Relaxed structures: amorphous SiO2/HfO2 with an oxide layer of 75% V and 25% Ra

Each slab has the added oxide between SiO2 below and HfO2 above. Learned potentials melted, quenched and relaxed it. DFT then relaxed only its middle, for up to 12 steps.

A slab (Hf24O113Ra2Si24V6), relaxed in r2SCAN:
169
Lattice="10.5 0 0 0 10.5 0 0 0 30" pbc="T T F"
O 7.592 0.254 5.228
O 5.003 0.852 5.218
O 8.409 8.034 5.233
O 2.281 0.068 5.504
O 10.147 10.115 5.454
O 7.334 5.437 5.605
O 4.732 4.597 5.668
O 6.743 2.852 5.773
Si 8.635 9.6 5.755
Si 6.46 1.243 5.888
O 2.041 4.934 5.941
Si 3.574 0.929 6.016
O 3.147 2.494 5.971
O 9.927 5.965 6.038
Si 8.407 6.592 6.064
Si 6.264 4.363 6.223
Si 3.355 4.049 6.356
Si 0.918 10.482 6.402
Si 0.693 5.272 6.809
O 0.814 1.424 7.125
O 8.428 9.501 7.365
O 3.861 0.274 7.492
O 6.341 0.931 7.481
O 0.218 3.897 7.474
O 7.872 6.981 7.556
O 0.94 9.397 7.606
O 5.873 8.886 7.671
O 6.105 4.55 7.855
O 3.555 4.084 7.982
O 1.153 6.205 8.037
Si 7.405 8.448 8.06
Si 5.293 10.36 8.133
Si 0.314 2.493 8.215
O 9.287 2.164 8.608
Si 4.897 4.13 8.895
Si 0.752 9.308 9.173
O 10.188 10.404 9.542
O 1.214 2.466 9.58
Si 0.938 6.515 9.571
O 0.111 7.902 9.634
O 7.477 8.423 9.656
O 5.171 10.487 9.725
O 4.912 2.848 9.843
Si 9.2 1.087 9.861
O 4.987 5.409 9.961
O 2.118 9.626 9.961
O 2.358 6.749 10.298
O 0.156 5.349 10.368
O 7.932 0.309 10.482
Si 7.625 9.262 11.017
O 9.886 1.819 11.148
Si 1.234 2.277 11.237
Si 5.149 0.058 11.347
Si 4.42 2.851 11.418
O 2.807 2.804 11.51
Si 5.21 5.65 11.561
Si 2.246 9.87 11.564
O 1.437 0.737 11.905
Si 2.509 6.976 11.904
O 6.285 9.542 11.869
O 3.785 9.996 11.938
O 5.224 1.553 11.964
O 7.725 3.29 12.025
Si 0.211 5.146 11.984
O 6.693 6.216 11.962
O 8.479 8.249 11.975
O 0.419 3.52 12.219
O 4.947 4.172 12.21
O 4.082 6.679 12.18
O 1.895 8.446 12.301
O 9.309 5.729 12.549
V 8.951 2.504 12.644
O 1.499 5.904 12.609
Si 8.063 6.8 12.65
O 8.38 0.939 13.315
O 7.837 7.018 14.243
O 9.219 3.01 14.289
V 8.78 1.31 15.027
O 5.942 8.486 15.085
O 10.257 0.795 15.443
O 9.82 8.157 15.544
V 7.814 8.395 15.493
O 1.185 5.593 15.934
O 3.35 8.53 15.94
O 7.846 10.185 15.85
O 7.742 2.132 16.172
V 4.888 8.364 16.442
V 0.14 6.966 16.485
Ra 7.11 4.743 16.569
O 2.34 3.138 16.802
O 7.554 7.71 16.887
Ra 1.788 0.109 16.96
V 1.11 4.159 17.042
O 10.2 3.231 17.114
O 9.454 6.019 17.19
O 5.079 6.906 17.4
O 5.264 9.894 17.366
Hf 6.898 0.891 17.555
O 5.634 2.36 17.689
O 0.772 7.616 17.903
O 8.433 1.56 18.837
O 0.962 4.614 18.809
O 0.793 1.362 19.031
O 6.054 4.75 19.069
O 3.357 8.218 19.13
O 3.531 1.156 19.205
O 8.796 4.641 19.227
O 3.589 4.7 19.214
O 8.799 7.937 19.187
Hf 10.064 2.879 19.279
Hf 9.934 6.378 19.296
Hf 4.782 3.023 19.402
Hf 4.585 9.836 19.427
O 6.254 0.469 19.545
Hf 4.883 6.465 19.495
O 5.908 8.347 19.738
Hf 2.035 1.229 20.647
O 1.043 6.514 20.572
Hf 7.659 1.22 20.741
Hf 7.408 4.623 20.704
Hf 2.204 4.698 20.677
Hf 7.626 8.039 20.734
O 1.183 9.875 20.708
O 6.285 2.853 20.768
Hf 2.168 8.217 20.773
O 0.975 3.061 20.856
O 6.335 6.316 20.96
O 3.515 2.941 21.138
O 8.868 2.853 21.136
O 8.866 6.329 21.186
O 3.574 6.424 21.161
O 3.712 9.853 21.23
O 8.427 9.903 21.208
O 2.397 1.148 22.837
O 7.645 1.151 22.848
O 2.394 4.652 22.841
O 2.392 8.143 22.837
O 7.64 8.147 22.85
O 7.641 4.654 22.854
O 4.926 1.147 23.038
O 10.173 1.149 23.042
O 4.924 4.647 23.035
O 10.17 4.649 23.042
O 4.921 8.145 23.043
O 10.169 8.145 23.046
Hf 3.81 2.897 23.32
Hf 9.058 2.898 23.334
Hf 3.807 6.395 23.323
Hf 9.054 6.397 23.336
Hf 3.812 9.896 23.32
Hf 9.06 9.897 23.332
Hf 1.15 1.145 24.425
Hf 6.395 1.146 24.432
Hf 1.145 4.646 24.428
Hf 6.39 4.646 24.435
Hf 1.149 8.143 24.427
Hf 6.394 8.145 24.435
O 2.443 2.892 24.794
O 7.69 2.894 24.809
O 2.443 6.399 24.801
O 7.69 6.401 24.814
O 2.443 9.893 24.791
O 7.69 9.899 24.803
O 0.002 2.899 24.856
O 5.247 2.899 24.851
O 0.001 6.394 24.858
O 5.247 6.393 24.854
O 0.003 9.897 24.854
O 5.248 9.898 24.854

A slab (Hf24O113Ra2Si24V6), relaxed in r2SCAN:
169
Lattice="10.5 0 0 0 10.5 0 0 0 30" pbc="T T F"
O 1.678 7.81 5.154
O 2.26 10.498 5.386
O 1.025 2.388 5.596
O 9.948 6.637 5.619
O 1.518 5.007 5.651
O 4.038 8.484 5.806
O 7.526 5.428 5.925
Si 1.042 6.544 5.935
Si 2.509 8.99 5.912
Si 2.102 1.363 6.261
O 3.497 2.172 6.251
O 5.747 3.474 6.326
O 9.637 4.157 6.344
O 5.216 6.1 6.286
O 5.687 0.768 6.411
Si 0.705 3.779 6.371
Si 9.001 5.64 6.473
Si 6.244 4.941 6.772
Si 4.938 7.596 6.814
Si 4.978 2.168 6.866
O 6.199 8.6 7.086
O 1.365 6.654 7.534
O 2.074 9.091 7.464
Si 6.011 10.142 7.553
O 1.629 1.094 7.81
O 0.963 3.523 7.973
O 8.922 6.267 7.965
O 7.383 0.137 8.22
O 4.189 7.248 8.182
O 9.574 1.588 8.27
O 6.573 4.87 8.379
O 4.911 2.234 8.509
Si 1.471 7.997 8.459
Si 0.591 2.062 8.613
O 4.709 10.22 8.578
O 10.448 8.305 8.886
Si 8.236 1.189 9.088
O 7.24 2.401 9.133
Si 9.262 7.261 9.273
Si 4.418 1.018 9.495
Si 6.967 3.882 9.591
Si 3.951 7.43 9.798
O 2.337 7.667 9.791
O 8.16 8.303 9.938
O 2.915 0.668 9.986
O 0.892 2.196 10.201
O 8.42 4.235 10.186
O 8.54 0.421 10.455
O 4.583 6.186 10.617
O 9.65 6.387 10.607
O 4.552 8.698 10.611
O 5.841 3.99 10.73
O 5.176 1.332 10.906
Si 1.881 1.253 11.065
Si 8.159 9.467 11.089
Si 8.681 5.315 11.349
Si 5.646 5.374 11.561
O 7.202 5.977 11.681
O 0.936 0.198 11.813
O 6.719 9.495 11.79
Si 5.205 9.021 12.049
O 2.872 1.883 12.216
O 9.224 9.477 12.338
Si 4.445 1.329 12.359
O 9.405 4.502 12.569
O 9.416 1.74 12.685
Si 10.121 0.265 12.765
O 4.401 10.247 12.782
O 5.064 5.047 13.025
O 5.172 7.703 12.965
Si 8.888 3.144 13.344
O 7.275 3.332 13.287
O 4.991 2.176 13.596
O 0.208 0.12 14.289
V 5.868 3.623 14.416
V 4.937 6.661 14.397
O 3.414 6.353 14.616
O 9.461 3.079 14.866
O 6.191 5.416 15.061
Ra 2.522 1.768 15.235
O 2.49 9.065 15.384
O 4.296 3.677 15.578
O 5.177 8.035 15.585
V 0.749 9.494 15.597
O 6.738 3.106 15.721
O 10.356 8.171 15.675
O 2.022 4.554 16.443
V 3.918 8.898 16.463
V 9.218 2.583 16.587
O 4.33 10.455 16.823
Hf 6.758 4.931 17.024
O 8.325 1.247 17.066
V 3.482 4.25 17.085
O 0.845 10.301 17.06
O 4.735 5.585 17.223
O 7.828 6.426 17.242
O 0.273 2.34 17.285
O 8.514 3.806 17.469
Ra 0.834 6.755 17.789
O 3.359 2.65 17.889
O 3.508 8.012 17.864
O 9.341 8.206 18.817
Hf 0.947 1.197 18.93
O 6.178 2.558 18.869
O 2.95 5.195 18.867
O 6.144 0.011 18.969
O 2.721 0.252 19.039
Hf 7.77 1.227 19.147
O 6.325 5.21 19.061
O 9.615 5.435 19.131
O 6.218 7.753 19.067
O 9.672 0.41 19.177
Hf 4.526 1.313 19.161
Hf 4.595 6.552 19.193
Hf 8.052 6.774 19.308
O 1 2.938 19.961
O 1.061 8.261 20.25
O 8.191 2.842 20.346
O 4.299 2.827 20.523
Hf 6.287 3.884 20.535
Hf 2.664 4.128 20.537
O 4.222 8.094 20.524
Hf 6.18 9.171 20.541
Hf 9.724 9.248 20.456
Hf 9.787 4.19 20.555
Hf 2.633 9.361 20.577
O 7.824 0.143 20.922
O 7.966 8.122 20.911
O 0.978 0.234 20.965
O 4.51 0.157 20.957
O 7.924 5.313 21.04
O 4.514 5.373 20.951
O 1.026 5.252 21.076
O 2.708 4.218 22.65
O 2.71 9.468 22.639
O 6.207 9.471 22.639
O 9.71 9.473 22.637
O 6.211 4.218 22.651
O 9.711 4.22 22.653
O 2.709 1.494 22.833
O 6.209 1.495 22.837
O 9.71 1.499 22.835
O 2.71 6.742 22.844
O 6.211 6.743 22.843
O 9.71 6.745 22.833
Hf 0.959 0.38 23.121
Hf 4.458 0.378 23.119
Hf 7.96 0.381 23.12
Hf 0.959 5.628 23.134
Hf 4.46 5.628 23.135
Hf 7.96 5.627 23.135
Hf 2.71 2.96 24.229
Hf 6.21 2.96 24.231
Hf 9.71 2.961 24.233
Hf 2.71 8.217 24.226
Hf 6.211 8.217 24.225
Hf 9.71 8.215 24.22
O 4.458 1.812 24.649
O 0.961 4.254 24.606
O 4.458 4.254 24.604
O 7.959 4.253 24.607
O 0.958 9.506 24.591
O 4.458 9.507 24.593
O 7.956 9.507 24.589
O 0.96 1.811 24.652
O 7.96 1.812 24.653
O 0.955 7.066 24.655
O 4.46 7.067 24.658
O 7.963 7.068 24.655

A slab (Hf24O113Ra2Si24V6), relaxed in r2SCAN:
169
Lattice="10.5 0 0 0 10.5 0 0 0 30" pbc="T T F"
O 5.72 2.302 5.326
O 0.426 2.668 5.261
O 3.056 2.138 5.383
O 8.345 2.953 5.413
O 6.562 4.777 5.891
Si 6.883 3.196 6.021
Si 9.728 3.36 6.121
Si 4.426 1.811 6.174
Si 1.737 2.535 6.216
O 10.031 4.957 6.246
O 4.343 6.039 6.216
O 3.531 8.483 6.294
O 1.696 6.511 6.395
O 4.562 0.267 6.55
Si 3.181 6.99 6.796
Si 5.746 5.693 6.94
O 1.871 3.975 6.985
Si 0.891 5.282 7.086
O 1.403 1.349 7.293
O 6.633 6.939 7.428
Si 4.098 9.515 7.417
O 4.299 2.592 7.597
O 6.863 2.815 7.616
O 9.836 2.84 7.676
O 9.449 0.381 8.15
Si 0.095 1.511 8.248
O 5.412 4.876 8.302
O 5.341 8.984 8.306
Si 5.512 3.273 8.416
O 3.284 7.019 8.43
O 7.892 8.933 8.478
O 0.522 5.616 8.625
Si 6.588 8.017 8.632
O 2.936 9.624 8.568
Si 8.539 10.19 9.321
Si 2.848 8.192 9.456
O 0.794 1.809 9.632
O 1.323 7.821 9.915
O 5.248 3.013 9.993
O 7.692 0.934 10.058
Si 0.8 6.275 10.066
O 6.419 7.407 10.106
O 9.307 9.524 10.593
O 3.857 7.812 10.674
O 9.872 6.077 10.833
O 1.904 5.535 11.043
Si 5.219 7.031 11.146
Si 0.764 1.798 11.218
O 7.386 3.42 11.203
Si 8.05 1.927 11.339
Si 5.786 3.83 11.31
O 5.35 5.409 11.263
O 9.668 1.868 11.513
O 1.788 0.6 11.624
O 1.276 3.167 11.859
Si 8.818 9.264 12.133
O 7.197 9.418 12.16
O 4.456 10.191 12.155
Si 1.671 4.618 12.365
Si 9.568 6.268 12.408
O 5.448 7.712 12.608
O 9.423 7.843 12.602
Si 3.012 0.285 12.686
O 5.172 3.268 12.692
O 7.593 1.454 12.839
Si 5.705 9.335 12.863
O 0.369 5.396 13.136
O 8.313 5.589 13.168
O 9.531 10.276 13.164
O 3.228 1.705 13.413
O 2.889 4.388 13.406
O 2.345 9.67 13.675
Si 3.942 3.12 13.759
V 8.95 1.255 14.03
O 9.481 2.902 14.12
O 5.727 9.774 14.393
V 7.125 6.183 14.569
O 5.588 5.678 14.666
O 0.367 0.661 15.094
Hf 9.845 4.766 15.078
O 7.216 7.762 15.078
O 9.826 6.897 15.219
V 1.565 10.045 15.239
O 8.063 0.8 15.346
O 4.345 3.015 15.313
O 7.97 5.191 15.723
O 2.853 0.123 16.114
O 1.128 4.922 16.096
O 1.134 8.572 16.132
Hf 6.68 9.553 16.148
O 9.718 3.367 16.588
Ra 3.519 6.86 16.584
V 10.018 7.831 16.632
Ra 7.045 2.965 16.75
Hf 3.84 1.799 16.987
O 1.839 2.351 16.986
O 8.768 9.121 16.954
O 5.64 0.655 17.075
V 0.782 3.623 17.25
O 5.388 8.599 17.169
O 10.122 6.705 17.778
O 4.178 3.073 18.418
O 3.457 0.634 18.686
O 6.666 6.439 18.793
O 0.554 3.905 18.869
O 3.408 8.608 18.927
O 0.265 8.869 18.857
O 7.997 1.304 18.985
O 4.126 5.791 18.976
O 7.144 9.198 19.006
Hf 5.162 9.836 18.97
Hf 8.996 10.072 18.977
O 6.854 3.951 19.059
O 0.119 0.895 19.222
Hf 1.827 10.137 19.434
V 5.675 5.271 19.561
O 5.5 1.084 20.201
Hf 3.772 2.301 20.319
O 1.787 6.385 20.278
Hf 0.434 2.537 20.45
Hf 7.146 2.47 20.371
O 8.915 6.521 20.446
Hf 0.142 7.432 20.397
Hf 7.26 7.618 20.396
Hf 3.538 7.267 20.46
O 2.075 1.111 20.743
O 5.315 8.769 20.755
O 8.966 9.09 20.805
O 9.024 3.2 20.89
O 2.108 3.575 20.907
O 5.34 3.643 20.907
O 5.598 6.233 20.999
O 1.916 8.845 20.951
O 0.216 2.43 22.537
O 3.719 2.43 22.534
O 7.226 2.428 22.538
O 0.216 7.681 22.527
O 3.717 7.682 22.527
O 7.221 7.677 22.529
O 0.214 4.955 22.729
O 3.716 4.955 22.73
O 7.219 4.954 22.73
O 0.216 10.208 22.721
O 3.72 10.208 22.723
O 7.219 10.205 22.718
Hf 1.964 3.841 23.02
Hf 5.467 3.842 23.021
Hf 8.966 3.837 23.024
Hf 1.966 9.094 23.007
Hf 5.468 9.091 23.011
Hf 8.967 9.088 23.007
Hf 0.216 1.173 24.117
Hf 3.719 1.177 24.116
Hf 7.22 1.17 24.116
Hf 0.215 6.429 24.113
Hf 3.715 6.43 24.114
Hf 7.217 6.427 24.116
O 1.967 0.027 24.536
O 5.471 0.026 24.539
O 8.966 0.021 24.537
O 1.969 2.468 24.491
O 5.466 2.469 24.491
O 8.968 2.465 24.499
O 1.964 5.28 24.544
O 5.466 5.282 24.543
O 8.964 5.278 24.547
O 1.964 7.721 24.48
O 5.463 7.723 24.485
O 8.967 7.72 24.485

A slab (Hf24O113Ra2Si24V6), relaxed in r2SCAN:
169
Lattice="10.5 0 0 0 10.5 0 0 0 30" pbc="T T F"
O 8.34 2.939 5.16
O 9.342 5.638 5.399
O 2.795 9.296 5.59
O 4.373 0.968 5.748
O 0.24 7.899 5.724
O 0.444 3.66 5.758
Si 9.357 4.074 5.846
O 2.63 5.498 5.864
O 7.881 7.636 6.12
O 5.598 9.187 6.17
O 5.832 3.13 6.288
Si 9.432 7.019 6.267
Si 4.148 9.952 6.295
O 2.979 3.093 6.365
Si 1.805 4.212 6.49
O 5.072 6.774 6.458
Si 1.552 8.604 6.463
Si 4.413 2.364 6.596
Si 7.42 2.819 6.568
Si 6.339 7.835 6.734
Si 3.541 6.37 6.913
O 8.438 3.956 7.244
O 2.469 7.542 7.327
O 0.802 9.751 7.327
O 7.462 1.465 7.502
O 9.897 6.681 7.807
O 1.189 4.68 7.947
O 3.784 10.035 7.888
O 4.423 2.023 8.185
O 3.766 5.393 8.188
O 6.7 7.83 8.312
Si 0.62 0.262 8.566
O 9.77 1.144 8.552
O 1.883 1.278 8.566
Si 3.447 0.871 8.749
Si 0.252 5.694 8.808
Si 8.202 1.289 8.956
O 7.562 5.716 9.536
O 8.009 2.771 9.618
O 9.829 4.67 9.653
Si 4.41 5.38 9.68
Si 6.764 7.111 9.737
O 0.554 9.727 9.818
O 7.512 0.164 9.897
O 5.47 4.18 10.015
Si 8.315 4.328 10.015
O 1.099 6.466 9.961
O 5.198 6.752 10.061
O 3.66 0.582 10.339
O 3.187 5.024 10.639
O 7.467 8.166 10.757
Si 1.845 5.691 11.187
Si 7.727 9.715 11.242
Si 0.293 9.86 11.412
O 7.845 4.235 11.593
Si 3.001 0.102 11.741
V 6.068 4.02 11.681
O 9.242 10.142 11.668
O 1.403 0.487 11.842
O 0.943 4.493 11.781
O 3.147 9.007 11.953
O 5.238 2.551 12.168
O 0.611 8.539 12.281
O 2.291 6.604 12.43
O 5.488 5.18 12.574
O 6.872 9.948 12.595
Si 2.087 8.136 12.827
O 3.712 0.731 13.045
O 2.692 3.06 13.125
Si 1.207 3.696 13.147
Si 4.093 2.272 13.268
O 10.435 2.731 13.428
O 7.348 2.771 14.041
O 9.008 5.015 14.121
V 9.007 3.448 14.281
O 1.25 4.775 14.379
O 5.971 7.857 14.417
O 2.202 8.386 14.416
V 6.611 9.439 14.354
O 4.739 2.583 14.722
O 5.514 10.396 15.056
Si 6.241 3.072 15.216
O 3.757 5.859 15.248
O 6.201 4.635 15.501
O 7.954 9.377 15.487
V 2.345 5.037 15.703
Hf 5.642 6.485 15.901
O 9.201 3.151 15.973
O 7.858 6.767 16.18
Hf 2.319 8.047 16.326
O 6.587 2.175 16.537
O 2.536 3.636 16.492
O 1.545 6.238 16.739
O 10.339 0.909 16.86
O 4.143 8.017 16.855
V 8.076 8.169 17.032
O 10.016 8.532 16.975
Ra 3.857 1.266 17.108
Hf 8.436 1.647 17.232
O 1.841 9.669 17.412
O 6.473 8.505 17.488
V 0.113 9.972 17.733
O 5.492 6.003 17.808
Ra 9.875 5.118 17.884
O 8.365 10.372 18.205
O 8.765 2.814 18.72
O 8.463 7.269 18.67
Hf 5.029 7.96 18.897
O 3.635 3.344 18.987
O 3.424 6.69 19.177
O 4.148 9.976 19.165
Hf 4.873 4.901 19.379
O 0.023 10.045 19.429
O 6.337 3.78 19.872
O 1.698 1.357 20.067
O 6.68 8.989 20.147
O 1.27 4.744 20.205
O 5.918 6.587 20.206
O 6.882 1.153 20.335
Hf 8.535 10.227 20.254
Hf 2.479 3.084 20.542
O 1.465 8.251 20.535
Hf 7.973 3.046 20.568
Hf 7.842 6.899 20.554
Hf 2.359 10.002 20.554
Hf 2.223 6.433 20.695
Hf 5.398 10.429 20.765
O 8.724 5.029 20.89
O 9.225 1.434 21.145
O 3.754 4.929 21.15
O 9.03 8.452 21.149
O 3.977 1.347 21.178
O 4.045 8.71 21.177
O 2.585 3.207 22.748
O 7.837 3.207 22.738
O 2.587 6.706 22.749
O 7.838 6.707 22.738
O 2.585 10.209 22.749
O 7.836 10.208 22.738
O 5.111 3.203 22.943
O 10.364 3.204 22.938
O 5.112 6.702 22.941
O 10.365 6.704 22.936
O 5.111 10.203 22.943
O 10.363 10.203 22.939
Hf 3.998 1.453 23.235
Hf 9.251 1.453 23.223
Hf 3.998 4.952 23.235
Hf 9.25 4.953 23.223
Hf 4 8.453 23.233
Hf 9.251 8.453 23.223
Hf 1.333 3.202 24.331
Hf 6.588 3.202 24.325
Hf 1.333 6.702 24.33
Hf 6.587 6.702 24.324
Hf 1.333 10.202 24.331
Hf 6.587 10.202 24.325
O 2.628 1.456 24.707
O 7.88 1.455 24.695
O 2.628 4.953 24.706
O 7.88 4.955 24.693
O 2.628 8.455 24.705
O 7.88 8.454 24.692
O 0.187 1.453 24.751
O 5.441 1.452 24.756
O 0.186 4.954 24.752
O 5.44 4.953 24.756
O 0.186 8.452 24.753
O 5.44 8.452 24.756

A slab (Hf24O113Ra2Si24V6), relaxed in r2SCAN:
169
Lattice="10.5 0 0 0 10.5 0 0 0 30" pbc="T T F"
O 6.88 1.986 5.21
O 9.453 3.037 5.2
O 0.9 5.006 5.304
O 8.8 5.603 5.425
O 7.811 8.13 5.445
O 8.746 0.333 5.583
O 3.539 5.602 5.602
O 6.226 5.941 5.704
Si 8.409 1.913 5.786
Si 9.922 4.499 5.82
O 1.839 7.519 5.814
O 4.389 0.881 5.863
O 4.967 3.49 5.909
Si 7.684 6.596 6.047
Si 5.539 1.998 6.133
Si 2.026 5.938 6.067
O 10.185 8.838 6.133
O 2.057 10.131 6.115
Si 4.941 5.082 6.22
Si 8.664 9.329 6.194
Si 1.22 8.806 6.557
Si 3.386 0.126 6.904
O 8.416 2.32 7.357
O 10.035 4.465 7.449
O 3.985 9.291 7.59
O 5.978 1.661 7.679
O 1.813 5.718 7.668
O 7.998 6.759 7.661
O 8.048 9.364 7.714
O 4.933 5.23 7.823
O 3.024 1.074 8.148
O 1.68 3.224 8.246
O 1.264 8.725 8.178
Si 0.859 4.606 8.363
O 5.887 7.891 8.372
Si 7.259 2.281 8.473
Si 7.469 8.053 8.513
Si 4.512 8.521 8.891
Si 2.809 2.368 9.081
O 6.748 3.709 9.072
Si 5.266 4.4 9.165
O 4.145 3.248 9.288
O 3.605 7.305 9.425
O 7.818 1.369 9.683
Si 0.95 8.808 9.722
O 0.526 4.983 9.926
O 9.911 9.152 10.02
O 7.631 8.073 10.1
O 4.868 9.488 10.162
O 1.887 9.929 10.32
O 5.203 5.443 10.417
O 1.167 7.433 10.478
O 2.427 1.894 10.59
Si 3.993 6.471 10.781
Si 8.758 8.689 11.04
Si 1.196 5.951 11.062
O 2.75 5.541 11.235
Si 7.975 1.21 11.264
Si 2.234 0.525 11.449
O 8.414 10.125 11.745
Si 4.61 9.229 11.758
O 4.288 7.627 11.897
O 6.531 1.393 11.976
O 9.147 1.927 12.047
O 8.981 7.551 12.151
O 3.528 10.365 12.19
O 1.081 0.681 12.546
O 0.55 6.145 12.55
O 5.861 9.512 12.752
Si 6.348 0.458 13.299
Si 10.127 7.29 13.279
Hf 9.841 0.572 13.396
O 10.418 8.887 13.719
O 7.714 0.453 14.214
O 5.394 1.166 14.403
O 10.043 2.308 14.521
O 9.927 6.755 14.789
O 3.202 3.627 15.38
O 3.824 8.466 15.426
O 10.031 0.049 15.722
V 6.435 1.182 15.846
Hf 10.158 8.497 15.868
V 9.671 1.722 16.044
O 7.948 2.054 16.372
O 8.083 8.432 16.376
O 5.306 4.88 16.533
O 1.481 8.36 16.507
V 4.255 3.558 16.604
O 6.366 10.251 16.612
O 5.275 2.051 16.79
Ra 1.148 5.14 16.754
V 3.241 8.302 16.872
O 10.463 2.579 17.186
O 3.281 6.586 17.389
O 9.802 7.201 17.642
O 5.146 8.126 17.682
V 8.247 7.801 17.913
O 3.38 9.963 17.923
O 3.295 3.716 18.028
O 7.245 6.427 18.035
Hf 5.155 6.146 18.202
Hf 5.337 9.898 18.444
O 9.012 9.541 18.579
Ra 8.185 3.573 18.843
O 5.856 4.528 19.264
O 6.544 0.788 19.427
O 1.018 4.444 19.455
O 6.957 8.699 19.485
O 1.429 8.623 19.567
O 1.278 1.381 19.683
O 8.934 1.255 19.948
Hf 2.556 3.158 19.901
Hf 2.483 10.234 19.9
V 8.284 10.169 19.993
O 3.868 1.526 20.221
O 4.817 6.752 20.171
O 4.466 9.57 20.382
O 9.693 6.58 20.66
O 3.67 4.285 21.005
Hf 5.607 1.272 21.164
O 9.53 3.332 21.244
Hf 5.473 4.913 21.158
Hf 0.229 4.978 21.202
Hf 0.393 8.11 21.152
Hf 5.847 8.187 21.177
O 9.366 9.62 21.215
Hf 0.013 1.587 21.276
O 6.459 3.03 21.559
O 1.5 2.995 21.717
O 1.554 10.098 21.712
O 6.791 10.094 21.691
O 1.539 6.545 21.758
O 6.77 6.507 21.761
O 0.323 1.302 23.349
O 0.322 4.798 23.345
O 0.32 8.301 23.345
O 5.574 1.305 23.353
O 5.572 4.802 23.354
O 5.572 8.303 23.352
O 2.853 1.301 23.544
O 8.103 1.307 23.547
O 2.853 4.804 23.541
O 8.101 4.805 23.547
O 2.852 8.302 23.545
O 8.102 8.306 23.552
Hf 1.738 3.052 23.826
Hf 6.987 3.055 23.836
Hf 1.739 6.551 23.827
Hf 6.99 6.555 23.837
Hf 1.74 10.052 23.829
Hf 6.99 10.056 23.835
Hf 4.325 1.302 24.936
Hf 9.577 1.304 24.936
Hf 4.323 4.802 24.936
Hf 9.577 4.802 24.934
Hf 4.326 8.301 24.937
Hf 9.579 8.302 24.937
O 0.375 3.053 25.305
O 5.623 3.052 25.313
O 0.375 6.55 25.302
O 5.624 6.553 25.312
O 0.375 10.047 25.305
O 5.623 10.052 25.309
O 3.18 3.055 25.352
O 8.432 3.056 25.361
O 3.18 6.552 25.358
O 8.434 6.553 25.363
O 3.181 10.053 25.359
O 8.434 10.058 25.363
